Relaxed structures from a DFT study of interstitial H near the interface of SiO2 on Si(001) under 1.5% biaxial compression

They can include metastable forms and reference structures, such as a clean host or a free molecule. Learned potentials proposed many of the starting structures, and made any amorphous part.

A periodic cell (H7O69Si133, charge -1), relaxed in r2SCAN:
209
Lattice="10.7253 0 0 0 10.7253 0 0.5164 0.1638 30.357" pbc="T T T"
O 2.75 8.088 0.123
O 8.169 2.69 0.215
Si 4.335 4.045 0.617
Si 1.603 7.004 0.594
Si 3.866 9.202 0.61
Si 1.253 1.321 0.715
Si 7.124 1.544 0.778
Si 9.28 3.755 0.807
Si 7.298 7.288 0.754
Si 8.97 8.981 0.755
Si 2.752 5.326 1.838
Si 2.783 0.073 1.963
Si 8.182 5.474 1.961
Si 0.064 8.105 1.972
Si 5.465 8.111 1.961
Si 5.58 2.747 2.073
Si 8.159 10.7 2.13
Si 10.737 2.607 2.19
Si 4.125 6.669 3.27
Si 1.407 9.457 3.339
Si 4.151 1.385 3.358
Si 1.451 4.042 3.353
Si 6.873 4.145 3.405
Si 9.551 6.712 3.405
Si 6.712 9.438 3.445
Si 9.461 1.277 3.558
Si 2.767 8.048 4.634
Si 2.801 2.714 4.742
Si 8.138 8.062 4.738
Si 5.427 0.061 4.814
Si 8.146 2.747 4.786
Si 0.144 5.371 4.782
Si 5.458 5.413 4.753
Si 0.133 10.702 4.852
Si 6.797 1.416 6.145
Si 4.144 4.055 6.135
Si 1.488 6.735 6.121
Si 6.815 6.732 6.145
Si 4.062 9.38 6.083
Si 1.469 1.365 6.158
Si 9.527 4.031 6.165
Si 9.481 9.362 6.169
Si 5.401 8.071 7.447
Si 8.175 0.092 7.458
Si 0.13 2.69 7.543
Si 5.467 2.721 7.531
Si 2.818 5.399 7.517
Si 8.159 5.375 7.505
Si 10.846 8.039 7.515
Si 2.789 10.726 7.515
Si 6.546 9.69 8.616
Si 9.515 1.341 8.924
Si 4.119 1.367 8.872
Si 1.499 4.022 8.898
Si 6.843 4.033 8.904
Si 9.586 6.62 8.874
Si 4.167 6.72 8.919
Si 1.453 9.38 8.898
H 7.455 8.666 9.541
Si 5.422 0.09 10.274
Si 2.83 2.693 10.272
Si 8.175 2.682 10.302
Si 10.888 5.314 10.27
Si 5.521 5.368 10.282
Si 2.808 8.052 10.287
Si 10.858 10.711 10.284
Si 8.416 7.771 10.471
Si 1.512 1.317 11.641
Si 4.157 9.418 11.646
Si 6.795 1.36 11.677
Si 4.204 4.012 11.665
Si 9.554 4.003 11.675
Si 1.499 6.645 11.65
Si 6.876 6.618 11.73
Si 9.553 9.354 11.68
Si 10.911 2.642 13.01
Si 2.894 5.351 13.041
Si 10.834 7.941 12.994
Si 5.528 8.078 12.959
Si 8.101 10.656 12.958
Si 5.5 2.714 13.13
Si 8.22 5.306 13.098
Si 2.834 10.738 13.075
Si 9.474 1.26 14.24
Si 1.46 9.261 14.291
Si 1.57 3.967 14.394
Si 4.26 6.76 14.371
Si 6.812 9.35 14.431
Si 4.163 1.354 14.526
Si 6.891 4.044 14.533
Si 9.541 6.659 14.489
Si 10.757 10.553 15.559
Si 8.27 2.588 15.732
Si 2.826 8.039 15.698
Si 10.967 5.3 15.762
Si 5.73 5.648 15.832
Si 8.174 8.032 15.829
Si 3.039 2.888 15.928
Si 5.521 10.715 15.854
O 1.098 0.842 16.287
Si 9.977 3.586 16.965
Si 4.205 4.519 17.048
Si 7.176 1.093 17.139
Si 1.809 6.452 17.07
Si 3.956 9.486 17.098
Si 9.312 9.57 17.105
Si 0.839 1.961 17.427
O 2.358 2.543 17.45
Si 6.837 7.002 17.47
O 3.013 5.495 17.623
O 8.244 10.688 17.667
H 3.036 10.416 17.808
H 9.585 3.954 18.334
O 4.968 3.923 18.358
O 1.144 7.092 18.413
O 6.664 1.896 18.471
O 9.888 8.84 18.461
Si 5.299 8.393 18.609
O 11.022 1.178 18.741
Si 6.239 3.31 19.12
O 7.496 4.339 19.166
O 9.485 6.28 19.176
Si 10.525 7.528 19.171
Si 7.902 5.91 19.348
O 5.91 9.657 19.498
O 4.657 7.378 19.749
Si 10.726 1.209 20.321
O 5.765 3.062 20.631
O 9.144 1.145 20.714
O 10.938 7.949 20.679
O 0.608 2.58 20.884
O 7.629 6.25 20.934
O 0.696 10.602 20.939
O 4.52 0.771 20.992
Si 5.529 10.237 20.965
O 3.179 2.98 21.267
Si 4.454 7.516 21.353
Si 4.621 2.314 21.478
Si 10.783 9.267 21.595
O 1.444 4.898 21.74
O 2.934 7.136 21.734
O 6.882 10.748 21.665
Si 1.693 3.286 21.831
O 4.808 9.038 21.786
O 9.191 9.502 21.818
Si 8.454 0.217 21.86
O 5.407 6.517 22.183
Si 6.922 6.008 22.375
Si 2.242 5.985 22.626
O 6.936 4.453 22.846
O 5.115 2.472 23.018
O 0.788 9.063 23.01
O 8.675 0.876 23.314
O 1.447 2.687 23.311
O 3.39 5.148 23.401
O 7.589 6.873 23.575
Si 6.136 3.438 23.832
O 1.313 6.627 23.773
H 1.904 3.064 24.07
Si 0.646 8.023 24.229
O 9.835 7.729 24.536
Si 7.995 1.141 24.749
O 7.142 2.509 24.678
O 5.307 4.321 24.909
Si 3.86 5.025 24.932
Si 8.424 7.107 24.94
O 7.047 10.612 25.173
O 1.336 8.643 25.525
O 2.73 4.073 25.602
O 3.944 6.47 25.632
O 8.599 5.695 25.727
O 9.195 1.338 25.809
O 7.749 8.174 25.954
O 5.259 8.751 26.031
Si 6.735 9.406 26.213
H 2.81 10.549 26.277
O 0.724 2.628 26.456
Si 4.398 7.563 26.738
Si 2.072 9.377 26.758
Si 9.961 2.184 26.942
Si 2.005 3.488 26.921
O 9.143 3.547 27.242
Si 8.813 5.133 27.233
O 3.098 8.272 27.38
O 3.048 2.516 27.672
O 5.165 4.113 27.711
O 6.858 10.008 27.716
O 1.63 4.723 27.883
O 10.037 5.963 27.92
O 5.257 6.779 27.865
O 0.982 9.841 27.85
O 5.341 1.418 28.007
O 7.465 5.354 28.08
O 10.11 1.215 28.227
Si 4.503 2.757 28.326
Si 5.896 5.396 28.41
Si 6.08 0.205 28.799
Si 0.557 5.466 28.84
Si 10.796 10.638 28.916
O 9.7 9.619 29.53
O 1.323 6.665 29.593
O 4.999 10.021 29.589
H 7.53 7.23 29.675
O 7.11 0.886 29.823
O 4.386 3.024 29.915
O 10.702 4.394 29.888
O 5.669 5.287 30.015
H 2.268 2.466 30.105
O 0.941 0.372 30.188

A periodic cell (H7O69Si133, net moment 1 μB), relaxed in r2SCAN:
209
Lattice="10.7253 0 0 0 10.7253 0 0.5164 0.1638 30.357" pbc="T T T"
O 2.759 8.061 0.131
O 8.179 2.656 0.222
Si 4.352 4.024 0.617
Si 1.616 6.974 0.598
Si 3.875 9.174 0.606
Si 1.264 1.29 0.721
Si 7.135 1.511 0.78
Si 9.293 3.717 0.808
Si 7.323 7.248 0.774
Si 8.991 8.951 0.775
Si 2.768 5.301 1.842
Si 2.796 0.042 1.97
Si 8.2 5.425 1.979
Si 0.093 8.074 1.99
Si 5.476 8.08 1.953
Si 5.593 2.717 2.078
Si 8.173 10.672 2.138
Si 10.748 2.573 2.197
Si 1.462 4.016 3.347
Si 4.146 6.641 3.277
Si 4.159 1.362 3.365
Si 6.888 4.091 3.431
Si 9.564 6.679 3.405
Si 1.442 9.425 3.365
Si 6.713 9.413 3.438
Si 9.479 1.241 3.569
Si 2.804 2.691 4.741
Si 2.815 8.025 4.668
Si 8.132 8.028 4.713
Si 5.442 0.038 4.819
Si 8.164 2.694 4.823
Si 0.156 5.342 4.78
Si 5.47 5.379 4.761
Si 0.15 10.669 4.864
Si 4.145 4.026 6.137
Si 1.516 6.696 6.111
Si 6.819 6.713 6.142
Si 9.462 9.335 6.148
Si 4.111 9.362 6.128
Si 1.479 1.347 6.161
Si 6.806 1.366 6.184
Si 9.539 4.01 6.173
Si 5.478 2.708 7.541
Si 2.826 5.372 7.528
Si 8.177 5.367 7.509
Si 0.128 8.005 7.489
Si 5.477 8.058 7.517
Si 2.806 10.718 7.518
Si 8.167 10.729 7.53
Si 0.138 2.666 7.554
H 10.774 9.832 7.915
Si 9.511 1.329 8.935
Si 4.136 1.352 8.889
Si 1.484 4.021 8.901
Si 6.844 4.037 8.914
Si 4.16 6.715 8.922
Si 9.524 6.693 8.9
Si 1.434 9.408 8.899
Si 6.803 9.409 8.902
Si 8.162 8.044 10.233
Si 2.827 2.692 10.286
Si 8.167 2.691 10.306
Si 10.868 5.347 10.269
Si 5.513 5.376 10.292
Si 2.812 8.051 10.304
Si 10.853 10.734 10.333
Si 5.468 10.771 10.272
Si 9.473 9.358 11.636
Si 1.501 1.353 11.672
Si 6.774 1.382 11.682
Si 4.183 4.029 11.671
Si 9.537 4.03 11.674
Si 1.483 6.667 11.656
Si 6.863 6.718 11.661
Si 4.135 9.448 11.659
Si 10.892 2.682 13.028
Si 2.87 5.37 13.05
Si 10.788 7.963 12.973
Si 5.508 8.104 12.967
Si 8.083 10.682 12.971
Si 5.479 2.734 13.136
Si 8.202 5.375 13.059
Si 2.817 10.768 13.094
Si 9.446 1.299 14.247
Si 1.409 9.297 14.272
Si 1.548 3.998 14.411
Si 4.232 6.791 14.373
Si 6.786 9.381 14.44
Si 4.142 1.385 14.545
Si 6.868 4.105 14.499
Si 9.514 6.694 14.492
Si 10.731 10.59 15.564
Si 8.236 2.643 15.72
Si 2.778 8.07 15.68
Si 10.934 5.328 15.769
Si 5.706 5.684 15.832
Si 8.149 8.07 15.838
Si 3.013 2.917 15.946
Si 5.488 10.735 15.868
O 1.082 0.879 16.275
Si 9.949 3.61 16.971
Si 7.139 1.137 17.132
Si 4.181 4.555 17.055
Si 1.774 6.488 17.065
Si 3.911 9.503 17.099
Si 9.289 9.612 17.113
Si 0.813 1.981 17.434
O 2.329 2.573 17.461
Si 6.815 7.031 17.476
O 2.989 5.539 17.609
O 8.226 10.746 17.645
H 2.992 10.438 17.804
H 9.557 3.981 18.339
O 4.944 3.968 18.364
O 1.115 7.142 18.398
O 6.627 1.935 18.46
O 9.854 8.879 18.467
Si 5.264 8.41 18.612
O 10.991 1.185 18.733
Si 6.213 3.345 19.126
O 7.475 4.366 19.155
O 9.463 6.314 19.161
Si 10.5 7.564 19.172
Si 7.886 5.933 19.354
O 5.872 9.684 19.48
O 4.648 7.387 19.752
Si 10.711 1.226 20.322
O 5.744 3.089 20.634
O 9.131 1.165 20.719
O 10.925 7.973 20.676
O 0.602 2.603 20.857
O 7.621 6.26 20.939
O 0.686 10.623 20.939
O 4.505 0.792 20.987
Si 5.511 10.257 20.96
O 3.166 2.997 21.274
Si 4.449 7.526 21.361
Si 4.606 2.331 21.485
Si 10.773 9.288 21.6
O 6.871 10.761 21.645
O 1.432 4.914 21.74
O 2.93 7.144 21.74
Si 1.675 3.302 21.827
O 4.8 9.053 21.78
O 9.18 9.518 21.817
Si 8.44 0.231 21.861
O 5.407 6.534 22.192
Si 6.92 6.014 22.386
Si 2.234 5.994 22.632
O 6.927 4.457 22.851
O 5.109 2.478 23.021
O 0.78 9.077 23.011
O 8.653 0.883 23.319
O 1.411 2.692 23.298
O 3.378 5.152 23.408
O 7.603 6.87 23.58
Si 6.13 3.441 23.839
O 1.304 6.639 23.776
H 1.872 3.052 24.062
Si 0.646 8.038 24.233
O 9.838 7.748 24.558
O 7.129 2.508 24.691
Si 7.98 1.138 24.758
O 5.3 4.324 24.914
Si 3.848 5.018 24.938
Si 8.432 7.105 24.948
O 7.035 10.604 25.18
O 1.355 8.66 25.519
O 2.726 4.05 25.604
O 8.618 5.691 25.733
O 3.927 6.457 25.651
O 9.181 1.328 25.819
O 7.741 8.16 25.962
O 5.25 8.738 26.042
Si 6.728 9.392 26.215
H 2.821 10.553 26.319
O 0.723 2.601 26.47
Si 4.39 7.551 26.75
Si 2.077 9.374 26.769
Si 2.004 3.466 26.924
Si 9.955 2.167 26.951
Si 8.816 5.121 27.237
O 9.147 3.536 27.256
O 3.092 8.261 27.397
O 3.048 2.501 27.686
O 5.163 4.1 27.722
O 6.859 9.99 27.722
O 1.629 4.704 27.885
O 10.033 5.947 27.947
O 5.248 6.768 27.882
O 0.974 9.82 27.859
O 5.348 1.406 28.018
O 7.464 5.345 28.078
O 10.099 1.194 28.238
Si 4.505 2.743 28.331
Si 5.896 5.384 28.412
Si 6.081 0.185 28.799
Si 0.56 5.44 28.846
Si 10.793 10.62 28.922
O 1.327 6.635 29.611
O 9.709 9.595 29.556
O 4.999 10.005 29.593
H 7.568 7.184 29.695
O 7.111 0.852 29.838
O 4.395 3.003 29.926
O 10.72 4.364 29.902
O 5.682 5.269 30.023
H 2.29 2.444 30.128
O 0.944 0.354 30.195

A periodic cell (H7O69Si133, charge +1), relaxed in r2SCAN:
209
Lattice="10.7253 0 0 0 10.7253 0 0.5164 0.1638 30.357" pbc="T T T"
O 2.771 8.06 0.131
O 8.187 2.662 0.221
Si 4.349 4.023 0.596
Si 1.62 6.977 0.58
Si 3.885 9.177 0.598
Si 1.262 1.291 0.706
Si 8.988 8.944 0.749
Si 7.141 1.513 0.761
Si 9.301 3.725 0.798
Si 7.319 7.243 0.761
Si 2.768 5.301 1.825
Si 2.799 0.045 1.954
Si 8.203 5.429 1.971
Si 0.09 8.075 1.968
Si 5.483 8.079 1.952
Si 5.593 2.717 2.056
Si 8.176 10.666 2.114
Si 10.758 2.584 2.187
Si 4.165 1.363 3.348
Si 1.47 4.024 3.34
Si 4.141 6.64 3.261
Si 1.438 9.427 3.341
Si 6.886 4.087 3.41
Si 9.571 6.684 3.395
Si 6.728 9.411 3.434
Si 9.484 1.235 3.537
Si 2.796 8.02 4.644
Si 2.813 2.693 4.726
Si 5.468 5.375 4.737
Si 8.152 8.036 4.72
Si 5.445 0.038 4.804
Si 8.163 2.678 4.787
Si 0.164 5.35 4.772
Si 0.154 10.676 4.844
Si 1.484 1.35 6.142
Si 4.148 4.028 6.123
Si 9.542 3.988 6.129
Si 1.498 6.719 6.118
Si 6.818 6.707 6.114
Si 9.486 9.346 6.149
Si 4.086 9.367 6.089
Si 6.813 1.366 6.17
Si 0.14 2.668 7.533
Si 5.477 2.703 7.526
Si 8.158 5.318 7.456
Si 2.821 5.375 7.508
Si 5.44 8.044 7.462
Si 10.85 8.031 7.505
Si 2.793 10.713 7.508
Si 8.177 10.727 7.517
Si 9.534 6.616 8.822
Si 6.749 9.414 8.833
Si 4.136 1.347 8.869
Si 9.507 1.342 8.924
Si 1.488 4.021 8.884
Si 6.842 4.026 8.899
Si 4.154 6.715 8.905
Si 1.453 9.377 8.899
Si 7.974 7.839 10.04
Si 0.207 0.07 10.287
Si 2.859 2.718 10.264
Si 8.171 2.694 10.3
Si 10.863 5.331 10.263
Si 5.525 5.386 10.275
Si 2.807 8.061 10.28
Si 5.459 10.764 10.261
H 9.06 8.893 10.527
Si 1.492 6.66 11.628
Si 4.13 9.444 11.647
Si 1.548 1.394 11.666
Si 6.767 1.387 11.657
Si 4.2 4.044 11.669
Si 9.542 4.02 11.674
Si 6.853 6.702 11.719
Si 9.671 9.552 11.826
Si 10.904 2.683 13.029
Si 2.871 5.372 13.046
Si 10.827 7.923 13.007
Si 5.494 8.118 12.979
Si 8.043 10.713 13
Si 5.486 2.736 13.132
Si 8.223 5.357 13.076
Si 2.829 10.772 13.089
Si 9.457 1.306 14.258
Si 1.43 9.303 14.286
Si 1.556 4 14.415
Si 4.233 6.786 14.38
Si 4.151 1.389 14.545
Si 6.871 4.101 14.509
Si 9.512 6.688 14.516
Si 6.783 9.371 14.46
Si 10.737 10.588 15.573
Si 8.246 2.648 15.734
Si 2.792 8.071 15.694
Si 10.946 5.327 15.781
Si 5.713 5.685 15.839
Si 3.022 2.919 15.95
Si 8.152 8.069 15.855
Si 5.492 10.744 15.876
O 1.086 0.893 16.259
Si 9.962 3.611 16.985
Si 7.146 1.139 17.143
Si 4.189 4.554 17.064
Si 1.782 6.491 17.08
Si 3.919 9.511 17.108
Si 9.3 9.612 17.129
Si 0.823 1.976 17.442
O 2.34 2.568 17.459
Si 6.819 7.027 17.489
O 2.996 5.54 17.61
O 8.233 10.746 17.644
H 2.993 10.45 17.795
H 9.562 3.988 18.348
O 4.956 3.967 18.365
O 1.122 7.146 18.406
O 6.634 1.937 18.462
O 9.863 8.876 18.473
Si 5.269 8.416 18.623
O 10.997 1.164 18.724
Si 6.221 3.345 19.139
O 7.485 4.365 19.153
O 9.471 6.315 19.16
Si 10.508 7.565 19.191
Si 7.898 5.928 19.371
O 5.878 9.691 19.478
O 4.644 7.389 19.746
Si 10.723 1.221 20.321
O 5.751 3.088 20.64
O 9.144 1.164 20.713
O 10.932 7.977 20.688
O 0.618 2.608 20.824
O 7.631 6.257 20.947
O 0.701 10.623 20.941
O 4.514 0.791 20.987
Si 5.521 10.258 20.966
O 3.174 2.998 21.268
Si 4.449 7.524 21.361
Si 4.61 2.329 21.492
Si 10.788 9.294 21.617
O 6.885 10.76 21.64
O 1.436 4.917 21.725
O 2.929 7.148 21.733
Si 1.679 3.306 21.812
O 4.812 9.048 21.776
O 9.196 9.527 21.828
Si 8.452 0.238 21.865
O 5.405 6.52 22.175
Si 6.917 6.007 22.392
Si 2.236 5.993 22.626
O 6.93 4.451 22.85
O 5.113 2.474 23.026
O 0.799 9.081 23.023
O 8.658 0.902 23.315
O 1.399 2.688 23.276
O 3.381 5.149 23.395
O 7.582 6.871 23.586
Si 6.133 3.439 23.845
O 1.31 6.636 23.772
H 1.854 3.04 24.048
Si 0.645 8.03 24.236
O 9.831 7.738 24.524
O 7.128 2.509 24.701
Si 7.982 1.14 24.758
O 5.301 4.33 24.912
Si 3.847 5.019 24.929
Si 8.431 7.102 24.943
O 7.042 10.599 25.166
O 1.327 8.637 25.543
O 2.724 4.05 25.59
O 3.92 6.459 25.641
O 8.62 5.688 25.727
O 9.18 1.322 25.823
O 7.755 8.161 25.964
O 5.261 8.732 26.024
Si 6.736 9.389 26.203
H 2.812 10.546 26.277
O 0.723 2.6 26.457
Si 4.395 7.552 26.736
Si 2.08 9.373 26.762
Si 9.958 2.167 26.946
Si 2.003 3.465 26.908
Si 8.818 5.12 27.23
O 9.152 3.536 27.257
O 3.106 8.272 27.391
O 3.046 2.499 27.672
O 5.165 4.097 27.713
O 6.862 9.99 27.71
O 1.63 4.701 27.874
O 10.032 5.95 27.941
O 5.252 6.766 27.869
O 1.004 9.836 27.873
O 5.346 1.404 28.01
O 7.467 5.343 28.076
O 10.109 1.2 28.241
Si 4.502 2.74 28.316
Si 5.897 5.383 28.397
Si 6.088 0.187 28.784
Si 0.565 5.445 28.83
Si 10.796 10.622 28.918
O 9.707 9.586 29.534
O 1.336 6.641 29.593
O 5.014 10.006 29.593
H 7.558 7.17 29.685
O 7.121 0.858 29.82
O 4.386 3.001 29.915
O 10.73 4.378 29.902
O 5.679 5.271 30.012
H 2.281 2.425 30.089
O 0.913 0.347 30.223

A periodic cell (H7O69Si133, charge +1), relaxed in r2SCAN:
209
Lattice="10.7253 0 0 0 10.7253 0 0.5164 0.1638 30.357" pbc="T T T"
O 2.786 8.066 0.129
O 8.197 2.67 0.219
Si 4.366 4.029 0.593
Si 1.636 6.983 0.578
Si 3.899 9.185 0.593
Si 1.278 1.297 0.698
Si 9.009 8.952 0.748
Si 7.152 1.521 0.76
Si 9.314 3.73 0.796
Si 7.344 7.251 0.751
Si 2.785 5.307 1.821
Si 5.506 8.087 1.936
Si 2.812 0.053 1.951
Si 8.218 5.436 1.968
Si 0.111 8.084 1.97
Si 5.607 2.726 2.059
Si 8.19 10.673 2.111
Si 0.046 2.585 2.18
Si 4.172 6.647 3.245
Si 4.177 1.369 3.346
Si 1.484 4.024 3.33
Si 1.459 9.437 3.345
Si 6.901 4.1 3.411
Si 9.586 6.692 3.389
Si 6.741 9.417 3.429
Si 9.498 1.241 3.535
Si 2.848 8.037 4.628
Si 2.825 2.699 4.724
Si 5.484 5.389 4.741
Si 8.169 8.044 4.714
Si 5.458 0.042 4.801
Si 8.174 2.683 4.784
Si 0.179 5.352 4.758
Si 0.165 10.683 4.846
Si 1.497 1.356 6.141
Si 4.166 4.031 6.12
Si 9.561 3.99 6.123
Si 1.557 6.707 6.067
Si 6.833 6.732 6.12
Si 4.121 9.37 6.109
Si 6.825 1.366 6.166
Si 9.493 9.349 6.151
Si 8.148 5.308 7.445
Si 0.215 8.044 7.435
Si 0.15 2.672 7.533
Si 5.488 2.706 7.523
Si 2.841 5.377 7.505
Si 5.478 8.057 7.507
Si 2.806 10.721 7.508
Si 8.185 10.738 7.525
Si 9.741 6.479 8.658
Si 4.118 1.379 8.87
Si 9.512 1.352 8.919
Si 1.499 4.023 8.883
Si 6.842 4.025 8.912
Si 4.157 6.722 8.909
Si 1.464 9.386 8.899
Si 6.744 9.48 8.881
H 8.869 7.585 9.36
Si 5.427 0.093 10.278
Si 2.823 2.704 10.282
Si 8.168 2.689 10.306
Si 10.896 5.318 10.303
Si 5.501 5.372 10.272
Si 2.809 8.069 10.284
Si 10.857 10.732 10.278
Si 7.946 8.26 10.454
Si 1.49 1.35 11.648
Si 6.766 1.397 11.686
Si 4.177 4.037 11.673
Si 9.523 4.023 11.683
Si 1.49 6.693 11.654
Si 6.815 6.674 11.706
Si 9.508 9.424 11.684
Si 4.124 9.456 11.654
Si 10.893 2.68 13.026
Si 10.787 7.964 12.985
Si 5.484 8.119 12.985
Si 8.072 10.717 13
Si 5.474 2.749 13.142
Si 2.865 5.382 13.051
Si 8.209 5.372 13.082
Si 2.805 10.776 13.088
Si 9.443 1.327 14.269
Si 1.404 9.31 14.278
Si 1.547 4.003 14.408
Si 4.216 6.799 14.389
Si 6.783 9.387 14.449
Si 4.135 1.392 14.541
Si 6.858 4.115 14.517
Si 9.512 6.704 14.507
Si 10.725 10.602 15.572
Si 8.232 2.663 15.743
Si 2.769 8.085 15.691
Si 10.935 5.331 15.772
Si 5.701 5.701 15.842
Si 8.145 8.079 15.848
Si 3.014 2.926 15.946
Si 5.48 10.745 15.869
O 1.082 0.898 16.261
Si 9.953 3.621 16.988
Si 7.13 1.146 17.141
Si 4.178 4.563 17.062
Si 1.769 6.497 17.072
Si 3.907 9.516 17.108
Si 9.288 9.623 17.125
Si 0.816 1.986 17.438
O 2.332 2.581 17.456
Si 6.813 7.041 17.485
O 2.983 5.546 17.606
O 8.217 10.753 17.642
H 2.986 10.459 17.798
O 4.943 3.976 18.364
H 9.573 4.003 18.355
O 1.109 7.153 18.397
O 6.616 1.941 18.462
O 9.851 8.886 18.47
Si 5.263 8.424 18.621
O 10.992 1.177 18.724
Si 6.21 3.353 19.135
O 7.475 4.372 19.142
O 9.461 6.323 19.154
Si 10.497 7.574 19.183
Si 7.888 5.936 19.361
O 5.871 9.7 19.476
O 4.647 7.395 19.749
Si 10.719 1.229 20.319
O 5.745 3.102 20.639
O 9.139 1.17 20.712
O 10.925 7.982 20.68
O 0.613 2.613 20.83
O 7.623 6.262 20.939
O 0.697 10.629 20.934
O 4.513 0.802 20.988
Si 5.518 10.267 20.964
O 3.17 3.005 21.274
Si 4.45 7.532 21.363
Si 4.609 2.339 21.493
Si 10.786 9.299 21.609
O 6.882 10.765 21.64
O 1.434 4.923 21.728
O 2.93 7.152 21.733
Si 1.675 3.311 21.817
O 4.807 9.059 21.776
O 9.194 9.533 21.828
Si 8.449 0.243 21.863
O 5.408 6.535 22.184
Si 6.92 6.016 22.389
Si 2.236 5.999 22.625
O 6.934 4.46 22.848
O 5.116 2.484 23.026
O 0.802 9.086 23.013
O 8.659 0.909 23.313
O 1.397 2.697 23.282
O 3.383 5.157 23.396
O 7.599 6.878 23.578
Si 6.137 3.448 23.843
O 1.31 6.642 23.771
H 1.859 3.048 24.05
Si 0.653 8.041 24.23
O 9.84 7.757 24.533
O 7.133 2.518 24.7
Si 7.988 1.15 24.756
O 5.307 4.34 24.91
Si 3.853 5.029 24.927
Si 8.441 7.112 24.939
O 7.049 10.609 25.169
O 1.349 8.652 25.528
O 2.734 4.058 25.592
O 3.927 6.468 25.642
O 8.635 5.698 25.723
O 9.188 1.334 25.819
O 7.756 8.164 25.96
O 5.265 8.743 26.028
Si 6.743 9.397 26.202
H 2.83 10.557 26.279
O 0.733 2.607 26.459
Si 4.4 7.561 26.736
Si 2.092 9.384 26.754
Si 9.966 2.177 26.943
Si 2.014 3.472 26.91
Si 8.829 5.131 27.226
O 9.162 3.547 27.256
O 3.111 8.28 27.391
O 3.057 2.507 27.675
O 5.176 4.106 27.711
O 6.874 9.994 27.711
O 1.642 4.71 27.875
O 10.043 5.959 27.942
O 5.257 6.776 27.87
O 1.007 9.846 27.857
O 5.361 1.413 28.003
O 7.477 5.356 28.07
O 10.114 1.209 28.238
Si 4.516 2.748 28.312
Si 5.908 5.394 28.394
Si 6.099 0.196 28.78
Si 0.576 5.453 28.829
Si 10.808 10.632 28.909
O 9.725 9.596 29.533
O 1.346 6.649 29.595
O 5.021 10.019 29.588
H 7.586 7.177 29.675
O 7.129 0.865 29.821
O 4.407 3.005 29.913
O 10.742 4.385 29.901
O 5.696 5.278 30.01
H 2.298 2.442 30.093
O 0.938 0.355 30.206
